Relaxed structures: I-42m Cu2HgGeS4(001) on Pa-3 PtP2(100)

1 cell of Cu2HgGeS4(001) on 1 of PtP2(100), with [100] along [010]; the film is strained by +4.0% and +4.0% in the plane and −5.7% along its normal. The learned potential PET-MAD placed the film on the substrate, for up to three pairs of terminations. DFT then relaxed up to 6 Å on each side of the interface, with the rest of the substrate held and the rest of the film rigid, and the same atoms of each slab alone.

The interface (10 Cu, 5 Ge, 5 Hg, 32 P, 16 Pt and 20 S atoms), relaxed in r2SCAN+rVV10:
88
Lattice="5.7128 0 0 0 5.7128 0 0 0 60.48" pbc="T T F"
P 5.02 0.727 7.596
P 3.548 3.588 7.601
Pt 2.9 0.003 8.278
Pt 5.668 2.86 8.276
P 2.221 2.241 8.698
P 0.633 5.098 8.7
P 5.078 2.217 10.421
P 3.492 5.073 10.424
Pt 2.852 2.851 11.033
Pt 0.004 5.709 11.035
P 2.219 0.636 11.642
P 0.638 3.492 11.64
P 5.085 0.628 13.246
P 3.484 3.484 13.246
Pt 2.856 0 13.874
Pt 0 2.856 13.874
P 2.228 2.228 14.502
P 0.628 5.085 14.502
P 5.085 2.228 16.102
P 3.484 5.085 16.102
Pt 0 0 16.73
Pt 2.856 2.856 16.73
P 2.228 0.628 17.358
P 0.628 3.484 17.358
P 5.085 0.628 18.959
P 3.484 3.484 18.959
Pt 2.856 0 19.587
Pt 0 2.856 19.587
P 2.228 2.228 20.215
P 0.628 5.085 20.215
P 5.085 2.228 21.815
P 3.484 5.085 21.815
Pt 0 0 22.443
Pt 2.856 2.856 22.443
P 2.228 0.628 23.071
P 0.628 3.484 23.071
P 5.085 0.641 24.67
P 3.498 3.49 24.671
Pt 2.866 0 25.3
Pt 0.011 2.862 25.305
P 2.248 2.227 25.931
P 0.635 5.09 25.92
P 3.514 5.074 27.525
P 5.104 2.218 27.552
Pt 2.871 2.821 28.12
Pt 0.045 5.712 28.086
P 0.696 3.538 28.671
P 2.264 0.607 28.774
S 3.362 3.399 30.445
S 5.601 0.539 30.588
Cu 2.453 5.539 30.853
Hg 0.64 3.503 31.144
Ge 4.001 1.61 31.752
S 2.699 0.313 33.06
S 5.264 2.85 33.231
Cu 1.207 1.606 34.233
Cu 4.009 4.526 34.219
S 5.621 0.044 35.337
S 2.468 3.19 35.339
Hg 4.044 1.616 36.694
Ge 1.188 4.473 36.693
S 2.47 0.041 38.047
S 5.615 3.195 38.046
Cu 1.186 1.619 39.154
Cu 4.043 4.475 39.157
S 5.324 0.333 40.264
S 2.764 2.901 40.262
Ge 4.045 1.617 41.618
Hg 1.187 4.472 41.619
S 2.759 0.338 42.971
S 5.326 2.897 42.972
Cu 1.186 1.619 44.082
Cu 4.042 4.475 44.079
S 5.621 0.044 45.187
S 2.468 3.19 45.189
Hg 4.044 1.616 46.544
Ge 1.188 4.473 46.543
S 2.47 0.041 47.897
S 5.615 3.195 47.896
Cu 1.186 1.619 48.998
Cu 4.043 4.478 49.009
S 5.339 0.327 50.099
S 2.751 2.908 50.092
Ge 4.043 1.618 51.43
Hg 1.189 4.468 51.58
S 2.725 0.442 52.84
S 5.35 2.805 52.841
Cu 4.03 4.474 52.917

The strained slab of I-42m Cu2HgGeS4(001) alone (10 Cu, 5 Ge, 5 Hg and 20 S atoms), relaxed in r2SCAN+rVV10:
40
Lattice="5.7128 0 0 0 5.7128 0 0 0 35.84" pbc="T T F"
Cu 4.099 4.585 6.6
S 5.411 0.545 6.679
S 2.792 2.908 6.679
Hg 1.246 4.585 7.973
Ge 4.102 1.728 8.093
S 2.813 0.445 9.434
S 5.392 3.012 9.433
Cu 1.246 1.729 10.541
Cu 4.102 4.584 10.528
S 5.679 0.155 11.643
S 2.526 3.301 11.644
Hg 4.102 1.727 12.999
Ge 1.247 4.584 12.998
S 2.528 0.152 14.352
S 5.673 3.306 14.351
Cu 1.244 1.73 15.459
Cu 4.101 4.587 15.462
S 5.383 0.445 16.569
S 2.823 3.012 16.567
Ge 4.103 1.728 17.923
Hg 1.246 4.583 17.924
S 2.817 0.45 19.276
S 5.385 3.008 19.277
Cu 1.245 1.73 20.387
Cu 4.101 4.587 20.384
S 5.679 0.155 21.492
S 2.526 3.301 21.494
Hg 4.102 1.727 22.849
Ge 1.247 4.584 22.848
S 2.528 0.152 24.202
S 5.673 3.306 24.201
Cu 1.245 1.73 25.303
Cu 4.102 4.589 25.314
S 5.398 0.438 26.404
S 2.81 3.019 26.398
Ge 4.101 1.729 27.735
Hg 1.248 4.579 27.885
S 2.783 0.553 29.145
S 5.408 2.916 29.146
Cu 4.088 4.586 29.222
